Relaxed structures: I4/mcm Ta2B(211) on Fm-3m TiC(100)

2 cells of Ta2B(211) on 8 of TiC(100), with [11-3] along [010]; the film is strained by +3.6% and +1.8% in the plane and −1.2% along its normal. The learned potential PET-MAD placed the film on the substrate, for up to three pairs of terminations. DFT then relaxed up to 6 Å on each side of the interface, with the rest of the substrate held and the rest of the film rigid, and the same atoms of each slab alone.

The interface (24 B, 48 C, 48 Ta and 48 Ti atoms), relaxed in r2SCAN+rVV10:
168
Lattice="-6.1178 6.1178 0 -3.0589 -9.1767 0 0 0 38.4" pbc="T T F"
C -3.06 -6.118 6.941
C -6.119 -3.059 6.941
C -3.06 -3.059 6.941
C -6.119 0 6.941
C -3.06 0 6.941
C -0.001 0 6.941
C -6.119 3.059 6.941
C -3.06 3.059 6.941
Ti -4.59 -4.588 7.042
Ti -1.531 -4.588 7.042
Ti -7.649 -1.529 7.042
Ti -4.59 -1.529 7.042
Ti -1.531 -1.529 7.042
Ti -4.59 1.53 7.042
Ti -1.531 1.53 7.042
Ti -4.59 4.589 7.042
Ti -3.06 -6.116 9.131
C -4.59 -4.589 9.115
C -1.531 -4.589 9.115
Ti -6.119 -3.057 9.131
Ti -3.06 -3.057 9.131
C -7.649 -1.53 9.115
C -4.59 -1.53 9.115
C -1.531 -1.53 9.115
Ti -6.119 0.002 9.131
Ti -3.06 0.002 9.131
Ti -0.001 0.002 9.131
C -4.59 1.529 9.115
C -1.531 1.529 9.115
Ti -6.119 3.061 9.131
Ti -3.06 3.061 9.131
C -4.59 4.588 9.115
C -3.059 -6.119 11.268
Ti -4.589 -4.586 11.276
Ti -1.531 -4.586 11.276
C -6.118 -3.06 11.268
C -3.059 -3.06 11.268
Ti -7.648 -1.527 11.276
Ti -4.589 -1.527 11.276
Ti -1.53 -1.527 11.276
C -6.118 -0.001 11.268
C -3.059 -0.001 11.268
C 0 -0.001 11.268
Ti -4.589 1.532 11.276
Ti -1.531 1.532 11.276
C -6.118 3.058 11.268
C -3.059 3.058 11.268
Ti -4.589 4.591 11.276
Ti -3.053 -6.12 13.403
C -4.592 -4.583 13.448
Ti -9.168 -3.062 13.42
Ti -6.128 -3.043 13.431
Ti -3.059 -3.046 13.407
C -7.649 -1.525 13.438
C -4.585 -1.533 13.444
Ti -6.114 -0.01 13.419
Ti -3.064 -0.009 13.417
C -4.581 1.525 13.448
Ti -6.109 3.064 13.419
Ti -3.075 3.063 13.407
C -4.591 4.59 13.442
C -4.588 -7.646 13.45
C -1.529 -4.587 13.451
C -1.529 -1.532 13.452
Ti -4.59 -7.633 15.489
Ti -4.596 -4.583 15.488
Ti -1.531 -4.585 15.494
C -6.1 -6.106 15.602
C -3.093 -6.085 15.63
Ti -7.631 -4.566 15.57
C -6.112 -3.055 15.63
C -3.053 -3.08 15.64
Ti -4.581 -1.561 15.575
Ti -7.671 -1.511 15.588
Ti -1.507 -1.54 15.557
C -6.125 0.009 15.595
C -3.034 0 15.608
C -0.02 0.011 15.603
Ti -4.58 1.504 15.558
C -6.112 3.037 15.609
Ti -6.096 -0.068 17.623
Ti -3.015 -0.019 17.647
Ti -6.023 3.023 17.65
Ti -3.143 3.08 17.64
Ti -3.094 -6.05 17.728
Ti -3.05 -3.033 17.701
C -7.694 -1.481 17.747
Ti -0.016 -0.04 17.658
Ti -6.207 -2.952 17.756
C -4.545 -1.52 17.808
C -4.599 4.598 17.805
C -4.516 1.467 17.907
C -1.529 -1.526 17.983
C -4.424 -7.638 18.435
C -1.506 -4.487 18.439
C -4.598 -4.59 18.473
B -4.097 1.108 19.479
B -5.301 -3.842 19.728
Ta -1.135 -2.647 19.904
Ta -8.41 -1.337 19.858
Ta -5.35 -6.278 20.023
Ta -7.751 -4.362 19.963
Ta -4.288 -1.504 19.961
Ta -6.369 0.712 20.095
Ta -1.529 0.074 20.246
Ta -3.072 -4.524 20.304
B -6.347 -2.491 20.453
B -4.873 2.511 20.542
B -7.994 0.005 21.832
B -6.473 4.614 21.841
Ta -3.747 0.873 21.867
Ta -5.236 -3.77 22.029
Ta -4.202 -6.746 22.315
Ta -8.22 -2.608 22.259
Ta -2.725 -2.106 22.266
Ta -6.718 2.048 22.317
Ta -5.747 -1.002 22.559
Ta -4.151 3.574 22.647
B -1.43 -0.073 22.723
B -2.946 -4.686 22.765
B -4.469 -2.614 24.022
B -2.905 1.907 23.989
Ta -7.902 -0.147 24.199
Ta -6.385 4.449 24.189
Ta -4.78 -5.125 24.529
Ta -6.838 -3.114 24.537
Ta -3.256 -0.524 24.5
Ta -5.295 1.468 24.545
Ta -3.707 -8.131 24.9
Ta -2.177 -3.543 24.9
B -5.706 -0.949 25.092
B -4.177 3.64 25.092
B -7.013 0.848 26.215
B -5.483 5.436 26.215
Ta -4.423 -2.678 26.405
Ta -2.893 1.91 26.405
Ta -3.326 -5.659 26.778
Ta -7.429 -1.567 26.779
Ta -1.796 -1.07 26.778
Ta -5.899 3.021 26.779
Ta -6.362 -4.53 27.102
Ta -4.833 0.058 27.102
B -3.669 -8.197 27.275
B -2.14 -3.609 27.275
B -5.235 -6.083 28.579
B -3.705 -1.495 28.579
Ta -8.532 -3.682 28.729
Ta -7.002 0.906 28.729
Ta -3.88 -4.067 29.031
Ta -2.35 0.521 29.031
Ta -6.045 -2.138 29.081
Ta -4.515 2.45 29.081
Ta -2.937 -7.024 29.268
Ta -1.408 -2.436 29.268
B -6.234 -4.7 29.478
B -4.704 -0.112 29.478
B -7.914 -2.379 30.899
B -6.384 2.209 30.899
Ta -5.061 -6.253 30.961
Ta -3.532 -1.664 30.961
Ta -6.532 -0.459 31.192
Ta -5.002 4.129 31.192
Ta -2.487 -4.641 31.323
Ta -0.957 -0.053 31.323
Ta -5.673 -3.453 31.433
Ta -4.144 1.135 31.433
B -2.774 -7.058 31.545
B -1.244 -2.47 31.545

The strained slab of I4/mcm Ta2B(211) alone (24 B and 48 Ta atoms), relaxed in r2SCAN+rVV10:
72
Lattice="-6.1178 6.1178 0 -3.0589 -9.1767 0 0 0 25.6" pbc="T T F"
B -5.309 -3.722 6.884
B -3.78 0.866 6.884
Ta -8.538 -1.162 6.994
Ta -7.009 3.427 6.994
Ta -5.588 -6.1 7.16
Ta -7.674 -4.15 7.228
Ta -4.058 -1.512 7.16
Ta -6.144 0.438 7.228
Ta -3.022 -4.502 7.519
B -6.286 -2.249 7.544
Ta -1.492 0.086 7.519
B -4.757 2.339 7.544
B -7.926 0.008 8.961
B -6.396 4.596 8.961
Ta -5.151 -3.739 9.172
Ta -3.622 0.849 9.172
Ta -4.171 -6.688 9.415
Ta -8.151 -2.532 9.379
Ta -2.642 -2.1 9.415
Ta -6.622 2.056 9.379
Ta -5.644 -0.976 9.717
Ta -4.115 3.612 9.717
B -2.851 -4.665 9.905
B -1.321 -0.077 9.905
B -4.382 -2.599 11.162
B -2.852 1.99 11.162
Ta -7.829 -0.131 11.333
Ta -6.299 4.457 11.333
Ta -4.703 -5.091 11.679
Ta -6.767 -3.09 11.677
Ta -3.174 -0.503 11.679
Ta -5.238 1.499 11.677
Ta -3.631 -8.114 12.045
Ta -2.102 -3.526 12.045
B -5.631 -0.932 12.237
B -4.102 3.656 12.237
B -8.467 -3.724 13.36
B -6.938 0.864 13.36
Ta -4.348 -2.662 13.55
Ta -2.818 1.927 13.55
Ta -3.251 -5.642 13.923
Ta -7.354 -1.55 13.924
Ta -1.721 -1.054 13.923
Ta -5.824 3.038 13.924
Ta -6.287 -4.513 14.247
Ta -4.758 0.075 14.247
B -3.594 -8.181 14.419
B -2.065 -3.592 14.419
B -5.16 -6.066 15.724
B -3.63 -1.478 15.724
Ta -8.457 -3.665 15.874
Ta -6.927 0.923 15.874
Ta -3.805 -4.051 16.176
Ta -5.97 -2.121 16.225
Ta -2.275 0.538 16.176
Ta -4.44 2.467 16.225
Ta -2.862 -7.007 16.413
Ta -1.332 -2.419 16.413
B -6.159 -4.684 16.622
B -4.629 -0.095 16.622
B -7.839 -2.362 18.044
B -6.309 2.226 18.044
Ta -4.986 -6.236 18.106
Ta -3.457 -1.648 18.106
Ta -6.457 -0.443 18.336
Ta -4.927 4.146 18.336
Ta -2.412 -4.624 18.468
Ta -0.882 -0.036 18.468
Ta -5.598 -3.437 18.578
Ta -4.069 1.152 18.578
B -2.699 -7.041 18.69
B -1.169 -2.453 18.69
